Relaxed structures from a DFT study of P substituting for Si at the coincidence interface of Si-terminated CoSi2(111) with Ta-terminated WC-type TaN(0001)

They can include metastable forms and reference structures, such as a clean host or a free molecule. Learned potentials proposed many of the starting structures, and made any amorphous part.

A periodic cell (Co35N36PSi69Ta48), relaxed in r2SCAN with the first 45 atoms held:
189
Lattice="9.3964 3.255 0 -7.5171 6.51 0 -0.1639 0.9145 26.5371" pbc="T T T"
Si 1.687 0.742 0.128
Si -0.131 4.011 0.103
Si 3.576 4.045 0.129
Si 7.318 3.988 0.099
Si -3.946 4.058 0.101
Si -2.024 7.272 0.135
Si 1.707 7.274 0.096
N 1.868 2.199 21.622
N -0.972 2.737 21.575
N 6.531 3.838 21.599
N 3.727 4.382 21.619
N 0.939 4.903 21.608
N -1.88 5.462 21.583
N -4.708 6.033 21.604
N 5.61 6.568 21.572
N -2.832 8.194 21.626
N 2.803 7.103 21.67
N -0.011 7.632 21.677
N 1.852 9.805 21.669
Ta 0.573 3.221 23.025
Ta 5.259 4.99 23.018
Ta -3.072 6.56 23.031
Ta -2.212 3.837 23.082
Ta 8.086 4.396 23.073
Ta 2.438 5.461 23.113
Ta -0.325 5.97 23.085
Ta -5.94 7.055 23.11
Ta 4.397 7.661 23.074
Ta -1.253 8.77 23.114
Ta 3.425 2.756 23.169
Ta 1.547 8.18 23.328
Si 5.187 3.729 25.204
Si 1.699 3.808 25.207
Si 3.328 7.011 25.234
Si -0.369 7.232 25.238
Si -4.138 7.261 25.209
Si 1.672 10.322 25.232
Si -2.219 3.852 25.54
Co -0.35 2.758 25.626
Co -2.204 6.015 25.647
Co 5.301 6.028 25.629
Co -5.937 5.936 25.697
Co 1.456 6.027 25.702
Co -0.284 9.345 25.703
Co 3.421 2.764 26.134
Si -0.18 1.826 1.575
Si -5.812 5.084 1.586
Si -2.042 5.093 1.582
Si 1.698 5.092 1.59
Si 5.459 5.101 1.577
Si -0.165 8.352 1.59
Si 3.584 1.829 1.792
Co -3.925 4.005 2.346
Co -0.175 3.993 2.35
Co 7.338 4.012 2.347
Co 1.668 0.726 2.382
Co 3.585 4.039 2.384
Co -2.016 7.241 2.389
Co 1.706 7.256 2.353
Si -2.055 2.918 3.154
Si 1.697 2.914 3.163
Si 5.473 2.923 3.163
Si -0.15 6.15 3.164
Si -3.93 6.162 3.157
Si 3.59 6.197 3.155
Si 1.677 9.414 3.164
Si -3.932 3.987 4.666
Si -0.176 3.982 4.673
Si 3.585 3.981 4.693
Si 7.338 3.991 4.669
Si -5.823 7.233 4.687
Si -2.047 7.238 4.696
Si 1.701 7.236 4.676
Co 3.586 6.149 5.444
Co -3.931 6.156 5.442
Co -2.059 2.905 5.454
Co 1.704 2.89 5.454
Co 5.472 2.899 5.455
Co -0.172 6.146 5.459
Co 1.688 9.403 5.455
Si -0.184 1.811 6.208
Si 3.589 1.811 6.221
Si -2.054 5.067 6.232
Si 1.707 5.061 6.216
Si 5.466 5.066 6.234
Si -0.178 8.312 6.242
Si 3.582 8.32 6.187
Si 1.698 2.874 7.744
Si 5.483 2.893 7.742
Si 3.586 6.106 7.736
Si -3.917 6.153 7.73
Si 1.692 9.375 7.747
Si -2.084 2.899 7.751
Si -0.181 6.124 7.756
Co -0.222 1.801 8.522
Co 3.621 1.817 8.539
Co 1.705 5.034 8.523
Co 3.617 8.272 8.479
Co 5.458 5.043 8.565
Co -2.072 5.058 8.559
Co -0.191 8.288 8.567
Si -5.817 7.211 9.121
Si 1.726 7.214 9.246
Si -3.923 3.947 9.34
Si 7.325 3.943 9.33
Si -0.188 3.971 9.306
Si 3.577 3.966 9.331
Si -2.057 7.209 9.355
Si 3.615 8.279 10.731
Si -0.213 1.792 10.768
Si 3.577 1.777 10.789
Si -2.093 5.039 10.806
Si 1.722 5.021 10.766
Si 5.459 5.025 10.83
Si -0.192 8.289 10.811
Co -5.837 7.216 11.33
Co 1.747 7.224 11.549
Co -0.196 4.047 11.678
Co 7.24 3.84 11.792
Co -3.83 3.885 11.822
Co 3.527 4.02 11.791
Co -2.051 7.12 11.883
P -0.04 6.205 12.058
Si -1.943 2.714 12.23
Si 1.694 2.746 12.231
Si 5.296 2.846 12.193
Si 3.627 6.212 12.171
Si 1.797 9.467 12.234
Si -4.153 6.108 12.251
Ta 5.321 4.941 14.128
Ta 3.437 2.801 14.312
Ta 8.127 4.369 14.342
Ta 2.456 5.468 14.329
Ta -5.947 7.125 14.25
Ta 4.396 7.662 14.326
Ta 0.54 3.326 14.403
Ta -2.218 3.896 14.4
Ta -0.366 6.013 14.387
Ta -3.093 6.606 14.449
Ta 1.555 8.133 14.389
Ta -1.212 8.7 14.385
N 1.863 2.232 15.789
N -0.982 2.757 15.841
N 6.563 3.857 15.776
N 3.745 4.396 15.753
N -4.713 6.028 15.807
N 5.606 6.567 15.782
N 2.808 7.086 15.825
N 1.871 9.802 15.795
N 0.914 4.928 15.86
N -1.902 5.489 15.897
N -0.005 7.632 15.877
N -2.822 8.213 15.853
Ta 5.304 4.934 17.217
Ta -5.97 7.103 17.247
Ta 3.43 2.767 17.252
Ta 0.609 3.299 17.272
Ta -2.218 3.843 17.274
Ta 8.125 4.387 17.257
Ta 2.491 5.473 17.261
Ta -0.328 6.016 17.303
Ta -3.156 6.568 17.29
Ta 4.361 7.644 17.254
Ta 1.554 8.186 17.286
Ta -1.268 8.736 17.278
N 1.867 2.212 18.714
N -0.962 2.751 18.717
N 6.555 3.849 18.705
N 3.74 4.388 18.705
N 0.93 4.928 18.725
N -1.895 5.471 18.73
N -4.725 6.017 18.715
N 5.611 6.556 18.702
N 2.8 7.101 18.733
N -0.011 7.647 18.746
N -2.837 8.197 18.728
N 1.862 9.809 18.728
Ta 5.3 4.927 20.146
Ta 3.427 2.759 20.182
Ta 0.612 3.294 20.162
Ta -2.213 3.84 20.158
Ta 8.119 4.375 20.17
Ta 2.49 5.472 20.184
Ta -0.321 6.012 20.188
Ta -3.15 6.561 20.168
Ta -5.973 7.097 20.181
Ta 4.361 7.648 20.171
Ta 1.549 8.183 20.232
Ta -1.27 8.725 20.189

A periodic cell (Co35N36PSi69Ta48), relaxed in r2SCAN with the first 45 atoms held:
189
Lattice="9.3964 3.255 0 -7.5171 6.51 0 -0.1639 0.9145 26.5371" pbc="T T T"
Si 1.687 0.742 0.128
Si -0.131 4.011 0.103
Si 3.576 4.045 0.129
Si 7.318 3.988 0.099
Si -3.946 4.058 0.101
Si -2.024 7.272 0.135
Si 1.707 7.274 0.096
N 1.868 2.199 21.622
N -0.972 2.737 21.575
N 6.531 3.838 21.599
N 3.727 4.382 21.619
N 0.939 4.903 21.608
N -1.88 5.462 21.583
N -4.708 6.033 21.604
N 5.61 6.568 21.572
N -2.832 8.194 21.626
N 2.803 7.103 21.67
N -0.011 7.632 21.677
N 1.852 9.805 21.669
Ta 0.573 3.221 23.025
Ta 5.259 4.99 23.018
Ta -3.072 6.56 23.031
Ta -2.212 3.837 23.082
Ta 8.086 4.396 23.073
Ta 2.438 5.461 23.113
Ta -0.325 5.97 23.085
Ta -5.94 7.055 23.11
Ta 4.397 7.661 23.074
Ta -1.253 8.77 23.114
Ta 3.425 2.756 23.169
Ta 1.547 8.18 23.328
Si 5.187 3.729 25.204
Si 1.699 3.808 25.207
Si 3.328 7.011 25.234
Si -0.369 7.232 25.238
Si -4.138 7.261 25.209
Si 1.672 10.322 25.232
Si -2.219 3.852 25.54
Co -0.35 2.758 25.626
Co -2.204 6.015 25.647
Co 5.301 6.028 25.629
Co -5.937 5.936 25.697
Co 1.456 6.027 25.702
Co -0.284 9.345 25.703
Co 3.421 2.764 26.134
Si -0.177 1.841 1.574
Si -5.809 5.097 1.585
Si -2.04 5.106 1.581
Si 1.7 5.107 1.589
Si 5.46 5.116 1.576
Si -0.163 8.366 1.589
Si 3.588 1.85 1.792
Co -3.922 4.022 2.346
Co -0.173 4.009 2.35
Co 7.34 4.029 2.345
Co 1.674 0.744 2.38
Co 3.586 4.059 2.383
Co -2.013 7.257 2.388
Co 1.709 7.274 2.352
Si -2.052 2.937 3.156
Si 1.7 2.935 3.162
Si 5.475 2.943 3.158
Si -3.926 6.182 3.157
Si -0.146 6.169 3.161
Si 3.593 6.217 3.156
Si 1.681 9.434 3.159
Si 1.704 0.762 4.686
Si -3.926 4.023 4.666
Si -0.171 4.016 4.672
Si 3.586 4.02 4.69
Si 7.342 4.029 4.668
Si -2.042 7.278 4.694
Si 1.707 7.271 4.674
Co 5.471 2.942 5.446
Co -3.921 6.196 5.444
Co 3.592 6.187 5.445
Co 1.697 9.445 5.446
Co -2.054 2.944 5.458
Co 1.708 2.93 5.453
Co -0.168 6.182 5.456
Si -0.176 1.852 6.21
Si 3.592 1.854 6.224
Si -2.046 5.107 6.241
Si 1.713 5.102 6.218
Si 5.471 5.106 6.237
Si -0.174 8.357 6.218
Si 3.59 8.362 6.171
Si 1.704 2.936 7.746
Si 5.471 2.95 7.731
Si -3.895 6.213 7.73
Si 3.599 6.158 7.737
Si 1.704 9.44 7.734
Si -2.072 2.957 7.751
Si -0.172 6.18 7.75
Co -0.209 1.869 8.529
Co 3.614 1.876 8.546
Co 1.714 5.097 8.529
Co 3.645 8.334 8.453
Co -0.198 8.352 8.526
Co -2.05 5.116 8.579
Co 5.469 5.094 8.573
Si -5.812 7.264 9.143
Si 1.735 7.291 9.202
Si -3.891 4 9.331
Si -0.17 4.047 9.338
Si 3.578 4.028 9.342
Si 7.343 4.002 9.31
Si -2.067 7.271 9.346
Si 3.696 8.324 10.686
Si 3.542 1.831 10.796
Si -0.197 1.904 10.754
Si -2.053 5.123 10.847
Si 1.717 5.141 10.781
Si 5.471 5.087 10.835
Si -0.238 8.36 10.754
Co -5.899 7.237 11.372
Co 1.783 7.415 11.465
Co -3.815 3.932 11.83
Co 7.308 3.89 11.771
Co -0.168 4.13 11.777
Co 3.526 4.093 11.792
Co -2.132 7.221 11.898
Si -0.016 6.39 12.09
Si -1.939 2.763 12.231
Si 1.705 2.806 12.24
Si 5.32 2.937 12.171
Si 3.6 6.3 12.17
Si -4.177 6.152 12.266
P 1.781 9.544 12.331
Ta 5.322 4.936 14.135
Ta -5.955 7.12 14.249
Ta 3.442 2.786 14.298
Ta 8.12 4.365 14.338
Ta 2.457 5.449 14.321
Ta 4.398 7.659 14.342
Ta 1.555 8.104 14.349
Ta 0.538 3.314 14.412
Ta -2.218 3.899 14.412
Ta -0.385 5.977 14.445
Ta -1.216 8.685 14.362
Ta -3.097 6.584 14.46
N 3.744 4.387 15.747
N 1.867 2.221 15.786
N -0.986 2.744 15.845
N 6.556 3.846 15.771
N -4.718 6.023 15.813
N 5.603 6.559 15.791
N 2.807 7.076 15.811
N -2.818 8.202 15.847
N 1.868 9.793 15.783
N 0.917 4.911 15.871
N -1.914 5.476 15.916
N -0.002 7.628 15.866
Ta 3.43 2.759 17.249
Ta 5.302 4.926 17.217
Ta -5.972 7.095 17.246
Ta 0.608 3.29 17.277
Ta -2.22 3.833 17.283
Ta 8.123 4.377 17.256
Ta 2.491 5.465 17.26
Ta -0.327 6.009 17.309
Ta -3.158 6.562 17.297
Ta 4.358 7.637 17.257
Ta 1.553 8.178 17.277
Ta -1.268 8.729 17.273
N 1.867 2.206 18.714
N -0.963 2.744 18.719
N 6.554 3.842 18.704
N 3.74 4.382 18.704
N 0.93 4.923 18.727
N -1.896 5.467 18.734
N -4.727 6.012 18.717
N 5.609 6.549 18.704
N 2.798 7.096 18.731
N -0.01 7.643 18.743
N -2.837 8.193 18.727
N 1.861 9.802 18.724
Ta 5.299 4.923 20.147
Ta 3.426 2.756 20.182
Ta 0.612 3.291 20.163
Ta -2.214 3.837 20.161
Ta 8.119 4.372 20.17
Ta 2.49 5.47 20.184
Ta -0.321 6.01 20.19
Ta -3.151 6.559 20.17
Ta -5.974 7.094 20.181
Ta 4.36 7.645 20.172
Ta 1.548 8.18 20.23
Ta -1.27 8.722 20.188

A periodic cell (Co35N36PSi69Ta48), relaxed in r2SCAN with the first 45 atoms held:
189
Lattice="9.3964 3.255 0 -7.5171 6.51 0 -0.1639 0.9145 26.5371" pbc="T T T"
Si 1.687 0.742 0.128
Si -0.131 4.011 0.103
Si 3.576 4.045 0.129
Si 7.318 3.988 0.099
Si -3.946 4.058 0.101
Si -2.024 7.272 0.135
Si 1.707 7.274 0.096
N 1.868 2.199 21.622
N -0.972 2.737 21.575
N 6.531 3.838 21.599
N 3.727 4.382 21.619
N 0.939 4.903 21.608
N -1.88 5.462 21.583
N -4.708 6.033 21.604
N 5.61 6.568 21.572
N -2.832 8.194 21.626
N 2.803 7.103 21.67
N -0.011 7.632 21.677
N 1.852 9.805 21.669
Ta 0.573 3.221 23.025
Ta 5.259 4.99 23.018
Ta -3.072 6.56 23.031
Ta -2.212 3.837 23.082
Ta 8.086 4.396 23.073
Ta 2.438 5.461 23.113
Ta -0.325 5.97 23.085
Ta -5.94 7.055 23.11
Ta 4.397 7.661 23.074
Ta -1.253 8.77 23.114
Ta 3.425 2.756 23.169
Ta 1.547 8.18 23.328
Si 5.187 3.729 25.204
Si 1.699 3.808 25.207
Si 3.328 7.011 25.234
Si -0.369 7.232 25.238
Si -4.138 7.261 25.209
Si 1.672 10.322 25.232
Si -2.219 3.852 25.54
Co -0.35 2.758 25.626
Co -2.204 6.015 25.647
Co 5.301 6.028 25.629
Co -5.937 5.936 25.697
Co 1.456 6.027 25.702
Co -0.284 9.345 25.703
Co 3.421 2.764 26.134
Si -0.179 1.84 1.574
Si -5.812 5.096 1.585
Si -2.042 5.106 1.582
Si 1.698 5.107 1.589
Si 5.458 5.114 1.576
Si -0.165 8.366 1.589
Si 3.584 1.849 1.792
Co -3.925 4.021 2.346
Co -0.176 4.01 2.349
Co 7.338 4.028 2.346
Co 1.669 0.742 2.381
Co 3.583 4.057 2.383
Co -2.016 7.258 2.388
Co 1.706 7.274 2.353
Si -2.054 2.936 3.156
Si 1.695 2.933 3.161
Si 5.472 2.943 3.159
Si -3.93 6.18 3.155
Si -0.15 6.169 3.161
Si 3.589 6.216 3.155
Si 1.677 9.434 3.164
Si -3.933 4.02 4.666
Si -0.178 4.016 4.672
Si 3.579 4.019 4.689
Si 7.338 4.028 4.669
Si -5.822 7.267 4.687
Si -2.048 7.279 4.694
Si 1.7 7.272 4.674
Co 1.7 2.926 5.449
Co 5.467 2.945 5.449
Co -3.928 6.193 5.44
Co 3.583 6.186 5.443
Co -2.059 2.942 5.457
Co -0.174 6.184 5.455
Co 1.687 9.442 5.455
Si -0.184 1.85 6.219
Si 3.587 1.852 6.213
Si -2.053 5.106 6.235
Si 1.703 5.098 6.213
Si 5.464 5.111 6.237
Si -0.183 8.356 6.23
Si 3.583 8.361 6.175
Si 1.691 2.925 7.74
Si 5.471 2.962 7.734
Si -3.908 6.211 7.726
Si 3.578 6.163 7.733
Si 1.688 9.437 7.748
Si -2.077 2.95 7.753
Si -0.181 6.179 7.75
Co -0.217 1.857 8.544
Co 3.612 1.882 8.525
Co 1.698 5.082 8.521
Co 3.623 8.337 8.459
Co -0.211 8.35 8.547
Co -2.056 5.11 8.566
Co 5.453 5.114 8.573
Si -5.81 7.266 9.149
Si 1.719 7.274 9.205
Si -3.916 4.023 9.337
Si -0.181 4.024 9.336
Si 3.57 4.035 9.33
Si 7.321 4.008 9.318
Si -2.078 7.266 9.349
Si 3.612 8.346 10.69
Si -0.192 1.844 10.79
Si 3.56 1.875 10.76
Si -2.038 5.1 10.812
Si 1.7 5.099 10.776
Si 5.447 5.116 10.834
Si -0.214 8.368 10.787
Co -5.803 7.253 11.382
Co 1.761 7.321 11.475
Co 7.236 3.913 11.761
Co -3.842 4.019 11.832
Co -0.186 4.089 11.784
Co 3.529 4.101 11.794
Co -2.177 7.185 11.896
Si -0.073 6.351 12.07
Si -1.983 2.772 12.223
Si 1.711 2.816 12.245
Si 5.3 2.916 12.172
Si 3.607 6.295 12.166
Si 1.771 9.512 12.233
P -4.228 6.146 12.347
Ta 5.326 4.938 14.133
Ta -5.955 7.118 14.249
Ta 3.442 2.795 14.307
Ta 8.126 4.362 14.332
Ta 2.459 5.45 14.314
Ta 4.394 7.653 14.341
Ta 0.541 3.312 14.417
Ta -2.213 3.892 14.418
Ta -0.382 5.977 14.443
Ta -3.096 6.588 14.446
Ta 1.552 8.105 14.361
Ta -1.212 8.68 14.359
N 1.868 2.222 15.79
N -0.982 2.745 15.849
N 6.56 3.845 15.764
N 3.746 4.386 15.75
N -4.716 6.023 15.809
N 5.606 6.556 15.793
N 2.811 7.074 15.813
N -2.819 8.2 15.845
N 1.87 9.793 15.783
N 0.919 4.912 15.87
N -1.913 5.479 15.915
N -0.003 7.628 15.868
Ta 5.304 4.925 17.217
Ta -5.971 7.096 17.246
Ta 3.431 2.758 17.25
Ta 0.61 3.29 17.279
Ta -2.219 3.833 17.283
Ta 8.125 4.377 17.254
Ta 2.493 5.465 17.26
Ta -0.326 6.01 17.308
Ta -3.157 6.563 17.295
Ta 4.36 7.636 17.257
Ta 1.555 8.179 17.279
Ta -1.267 8.729 17.272
N 1.868 2.206 18.715
N -0.962 2.744 18.719
N 6.555 3.842 18.703
N 3.741 4.382 18.704
N 0.931 4.923 18.727
N -1.895 5.467 18.734
N -4.726 6.012 18.716
N 5.61 6.549 18.704
N 2.799 7.096 18.731
N -0.01 7.643 18.744
N -2.836 8.192 18.727
N 1.862 9.802 18.725
Ta 5.3 4.923 20.146
Ta 3.427 2.756 20.182
Ta 0.612 3.291 20.163
Ta -2.213 3.837 20.161
Ta 8.119 4.372 20.17
Ta 2.491 5.47 20.184
Ta -0.321 6.01 20.19
Ta -3.15 6.559 20.169
Ta -5.973 7.094 20.181
Ta 4.36 7.645 20.172
Ta 1.549 8.18 20.23
Ta -1.27 8.722 20.188

A periodic cell (Co35N36PSi69Ta48), relaxed in r2SCAN with the first 45 atoms held:
189
Lattice="9.3964 3.255 0 -7.5171 6.51 0 -0.1639 0.9145 26.5371" pbc="T T T"
Si 1.687 0.742 0.128
Si -0.131 4.011 0.103
Si 3.576 4.045 0.129
Si 7.318 3.988 0.099
Si -3.946 4.058 0.101
Si -2.024 7.272 0.135
Si 1.707 7.274 0.096
N 1.868 2.199 21.622
N -0.972 2.737 21.575
N 6.531 3.838 21.599
N 3.727 4.382 21.619
N 0.939 4.903 21.608
N -1.88 5.462 21.583
N -4.708 6.033 21.604
N 5.61 6.568 21.572
N -2.832 8.194 21.626
N 2.803 7.103 21.67
N -0.011 7.632 21.677
N 1.852 9.805 21.669
Ta 0.573 3.221 23.025
Ta 5.259 4.99 23.018
Ta -3.072 6.56 23.031
Ta -2.212 3.837 23.082
Ta 8.086 4.396 23.073
Ta 2.438 5.461 23.113
Ta -0.325 5.97 23.085
Ta -5.94 7.055 23.11
Ta 4.397 7.661 23.074
Ta -1.253 8.77 23.114
Ta 3.425 2.756 23.169
Ta 1.547 8.18 23.328
Si 5.187 3.729 25.204
Si 1.699 3.808 25.207
Si 3.328 7.011 25.234
Si -0.369 7.232 25.238
Si -4.138 7.261 25.209
Si 1.672 10.322 25.232
Si -2.219 3.852 25.54
Co -0.35 2.758 25.626
Co -2.204 6.015 25.647
Co 5.301 6.028 25.629
Co -5.937 5.936 25.697
Co 1.456 6.027 25.702
Co -0.284 9.345 25.703
Co 3.421 2.764 26.134
Si -0.173 1.83 1.574
Si -5.805 5.087 1.585
Si -2.035 5.096 1.581
Si 1.704 5.096 1.589
Si 5.465 5.104 1.576
Si -0.159 8.356 1.589
Si 3.593 1.834 1.792
Co -3.917 4.01 2.346
Co 7.345 4.017 2.346
Co 1.677 0.73 2.381
Co -0.169 3.997 2.35
Co 3.592 4.044 2.382
Co -2.007 7.245 2.389
Co 1.713 7.26 2.352
Si -2.046 2.922 3.157
Si 1.706 2.919 3.159
Si 5.482 2.928 3.16
Si -3.92 6.166 3.158
Si -0.141 6.154 3.163
Si 3.599 6.202 3.153
Si 1.687 9.419 3.16
Si -3.916 3.996 4.666
Si -0.163 3.989 4.673
Si 3.6 3.992 4.69
Si 7.355 4.001 4.667
Si -5.802 7.239 4.686
Si -2.03 7.25 4.695
Si 1.717 7.245 4.674
Co 1.72 2.898 5.447
Co 5.487 2.913 5.45
Co -3.907 6.164 5.445
Co 3.604 6.16 5.44
Co 1.708 9.414 5.449
Co -2.046 2.913 5.459
Co -0.157 6.155 5.457
Si -0.166 1.821 6.204
Si 3.607 1.821 6.215
Si -2.032 5.074 6.242
Si 1.724 5.07 6.205
Si 5.479 5.077 6.239
Si -0.16 8.325 6.231
Si 3.603 8.332 6.183
Si 1.719 2.885 7.736
Si 5.501 2.907 7.734
Si 3.612 6.132 7.732
Si -3.875 6.164 7.735
Si 1.722 9.391 7.74
Si -2.068 2.908 7.757
Si -0.155 6.14 7.754
Co -0.201 1.811 8.516
Co 3.646 1.828 8.53
Co 1.734 5.052 8.503
Co -0.167 8.308 8.55
Co 3.657 8.301 8.471
Co -2.029 5.062 8.579
Co 5.466 5.053 8.579
Si -5.793 7.234 9.143
Si 1.758 7.241 9.222
Si -3.887 3.967 9.348
Si -0.144 3.979 9.32
Si 3.584 3.973 9.332
Si 7.339 3.955 9.322
Si -2.022 7.216 9.354
Si -0.214 1.789 10.747
Si 1.743 5.088 10.741
Si 3.671 8.334 10.72
Si 3.626 1.766 10.761
Si -2.016 5.046 10.847
Si 5.458 5.034 10.838
Si -0.164 8.309 10.801
Co -5.814 7.288 11.373
Co 1.831 7.3 11.5
Co -0.113 4.01 11.71
Co -3.803 3.897 11.821
Co 7.237 3.86 11.79
Co 3.478 3.997 11.813
Co -2.046 7.144 11.885
Si 0.035 6.26 12.079
Si -1.918 2.732 12.229
Si 5.296 2.866 12.186
Si 3.647 6.212 12.156
Si 1.807 9.495 12.231
P 1.732 2.72 12.331
Si -4.129 6.117 12.257
Ta 5.316 4.939 14.13
Ta -5.945 7.124 14.246
Ta 3.443 2.807 14.316
Ta 8.125 4.361 14.34
Ta 2.446 5.473 14.318
Ta 4.387 7.665 14.321
Ta 0.537 3.325 14.393
Ta -2.225 3.899 14.405
Ta -0.39 5.993 14.45
Ta 1.544 8.12 14.369
Ta -1.215 8.69 14.373
Ta -3.096 6.597 14.46
N 1.861 2.229 15.784
N -0.983 2.754 15.838
N 6.559 3.855 15.771
N 3.741 4.399 15.754
N -4.721 6.026 15.809
N 5.6 6.565 15.78
N 2.801 7.084 15.816
N 1.868 9.798 15.788
N 0.913 4.919 15.867
N -1.92 5.481 15.916
N -0.009 7.632 15.877
N -2.825 8.214 15.851
Ta 5.301 4.932 17.216
Ta -5.974 7.101 17.245
Ta 3.427 2.766 17.253
Ta 0.606 3.296 17.274
Ta -2.222 3.838 17.279
Ta 8.123 4.383 17.254
Ta 2.488 5.471 17.26
Ta -0.331 6.013 17.31
Ta -3.162 6.567 17.296
Ta 4.356 7.642 17.252
Ta 1.551 8.184 17.283
Ta -1.271 8.736 17.278
N 1.864 2.21 18.713
N -0.964 2.748 18.717
N 6.553 3.847 18.704
N 3.738 4.387 18.705
N 0.928 4.926 18.727
N -1.899 5.469 18.734
N -4.729 6.015 18.716
N 5.607 6.554 18.702
N 2.797 7.1 18.731
N -0.012 7.647 18.746
N -2.84 8.197 18.729
N 1.86 9.807 18.726
Ta 5.298 4.926 20.146
Ta 3.425 2.759 20.182
Ta 0.611 3.293 20.162
Ta -2.215 3.839 20.16
Ta 8.118 4.375 20.17
Ta 2.489 5.472 20.184
Ta -0.322 6.012 20.19
Ta -3.152 6.56 20.169
Ta -5.974 7.096 20.181
Ta 4.359 7.647 20.171
Ta 1.548 8.182 20.231
Ta -1.271 8.724 20.189

A periodic cell (Co35N36PSi69Ta48), relaxed in r2SCAN with the first 45 atoms held:
189
Lattice="9.3964 3.255 0 -7.5171 6.51 0 -0.1639 0.9145 26.5371" pbc="T T T"
Si 1.687 0.742 0.128
Si -0.131 4.011 0.103
Si 3.576 4.045 0.129
Si 7.318 3.988 0.099
Si -3.946 4.058 0.101
Si -2.024 7.272 0.135
Si 1.707 7.274 0.096
N 1.868 2.199 21.622
N -0.972 2.737 21.575
N 6.531 3.838 21.599
N 3.727 4.382 21.619
N 0.939 4.903 21.608
N -1.88 5.462 21.583
N -4.708 6.033 21.604
N 5.61 6.568 21.572
N -2.832 8.194 21.626
N 2.803 7.103 21.67
N -0.011 7.632 21.677
N 1.852 9.805 21.669
Ta 0.573 3.221 23.025
Ta 5.259 4.99 23.018
Ta -3.072 6.56 23.031
Ta -2.212 3.837 23.082
Ta 8.086 4.396 23.073
Ta 2.438 5.461 23.113
Ta -0.325 5.97 23.085
Ta -5.94 7.055 23.11
Ta 4.397 7.661 23.074
Ta -1.253 8.77 23.114
Ta 3.425 2.756 23.169
Ta 1.547 8.18 23.328
Si 5.187 3.729 25.204
Si 1.699 3.808 25.207
Si 3.328 7.011 25.234
Si -0.369 7.232 25.238
Si -4.138 7.261 25.209
Si 1.672 10.322 25.232
Si -2.219 3.852 25.54
Co -0.35 2.758 25.626
Co -2.204 6.015 25.647
Co 5.301 6.028 25.629
Co -5.937 5.936 25.697
Co 1.456 6.027 25.702
Co -0.284 9.345 25.703
Co 3.421 2.764 26.134
Si -0.168 1.832 1.574
Si -5.8 5.089 1.585
Si -2.03 5.097 1.581
Si 1.709 5.098 1.589
Si 5.469 5.106 1.576
Si -0.154 8.357 1.589
Si 3.601 1.836 1.792
Co -3.912 4.011 2.346
Co 7.351 4.019 2.344
Co 1.684 0.734 2.38
Co -0.162 3.999 2.35
Co 3.597 4.046 2.383
Co -2 7.245 2.389
Co 1.72 7.263 2.353
Si -2.039 2.924 3.155
Si 1.712 2.921 3.164
Si 5.489 2.93 3.157
Si -3.913 6.168 3.156
Si -0.133 6.156 3.164
Si 3.605 6.203 3.155
Si 1.694 9.422 3.158
Si -3.905 3.999 4.665
Si -0.149 3.993 4.673
Si 3.609 3.993 4.691
Si 7.367 4.005 4.666
Si -5.79 7.247 4.685
Si 1.73 7.249 4.675
Si -2.015 7.251 4.694
Co 5.5 2.914 5.444
Co -3.897 6.169 5.441
Co 3.615 6.161 5.444
Co 1.723 9.421 5.446
Co -2.031 2.918 5.455
Co 1.73 2.902 5.456
Co -0.139 6.158 5.461
Si -0.156 1.825 6.215
Si 3.622 1.827 6.215
Si -2.019 5.081 6.235
Si 1.739 5.072 6.222
Si 5.496 5.079 6.233
Si -0.143 8.33 6.225
Si 3.615 8.335 6.177
Si 1.732 2.889 7.745
Si 5.526 2.912 7.729
Si 3.629 6.125 7.735
Si -3.863 6.176 7.728
Si 1.743 9.396 7.736
Si -2.04 2.923 7.751
Si -0.131 6.14 7.759
Co -0.19 1.816 8.537
Co 3.668 1.841 8.531
Co 1.755 5.046 8.533
Co -0.138 8.313 8.54
Co 3.673 8.297 8.463
Co -2.018 5.082 8.566
Co 5.501 5.06 8.565
Si -5.769 7.232 9.12
Si 1.782 7.234 9.231
Si -3.864 3.974 9.335
Si -0.142 3.994 9.323
Si 3.622 3.982 9.33
Si 7.358 3.952 9.332
Si -2.004 7.237 9.353
Si 3.695 8.308 10.714
Si -0.167 1.82 10.774
Si 3.613 1.789 10.766
Si 1.765 5.042 10.788
Si -2.017 5.082 10.831
Si 5.506 5.056 10.812
Si -0.099 8.294 10.769
Co -5.799 7.242 11.334
Co 1.859 7.275 11.522
Co -0.156 4.031 11.718
Co 7.194 3.804 11.847
Co -3.772 3.903 11.814
Co 3.601 4.009 11.804
Co -2.025 7.193 11.85
Si 0.038 6.264 12.077
Si -1.915 2.699 12.238
Si 1.737 2.772 12.238
P 5.294 2.844 12.247
Si -4.108 6.128 12.242
Si 3.687 6.21 12.15
Si 1.828 9.494 12.227
Ta 5.317 4.943 14.141
Ta 3.432 2.804 14.32
Ta 8.128 4.36 14.35
Ta 2.441 5.469 14.301
Ta -5.948 7.123 14.256
Ta 4.382 7.664 14.315
Ta 0.536 3.321 14.398
Ta -2.228 3.896 14.404
Ta -0.401 5.997 14.449
Ta 1.532 8.124 14.364
Ta -1.239 8.693 14.364
Ta -3.107 6.59 14.463
N 1.861 2.23 15.788
N -0.988 2.753 15.841
N 6.556 3.853 15.775
N 3.735 4.399 15.753
N -4.724 6.024 15.813
N 5.595 6.563 15.78
N 2.794 7.083 15.808
N 1.865 9.796 15.793
N 0.908 4.922 15.86
N -1.923 5.477 15.916
N -0.016 7.633 15.876
N -2.83 8.21 15.856
Ta 5.297 4.932 17.217
Ta -5.976 7.1 17.247
Ta 3.424 2.765 17.254
Ta 0.604 3.296 17.273
Ta -2.225 3.837 17.28
Ta 8.12 4.383 17.258
Ta 2.485 5.471 17.255
Ta -0.334 6.013 17.309
Ta -3.164 6.566 17.298
Ta 4.352 7.64 17.251
Ta 1.547 8.183 17.28
Ta -1.274 8.734 17.278
N 1.863 2.21 18.715
N -0.966 2.748 18.718
N 6.551 3.846 18.705
N 3.735 4.387 18.704
N 0.926 4.926 18.725
N -1.9 5.468 18.734
N -4.731 6.014 18.716
N 5.605 6.553 18.702
N 2.794 7.099 18.73
N -0.015 7.646 18.745
N -2.841 8.195 18.729
N 1.858 9.805 18.727
Ta 5.297 4.926 20.146
Ta 3.424 2.758 20.183
Ta 0.61 3.293 20.162
Ta -2.216 3.839 20.16
Ta 8.117 4.374 20.171
Ta 2.488 5.471 20.183
Ta -0.323 6.011 20.19
Ta -3.153 6.56 20.17
Ta -5.976 7.096 20.181
Ta 4.358 7.646 20.171
Ta 1.547 8.182 20.231
Ta -1.272 8.724 20.189
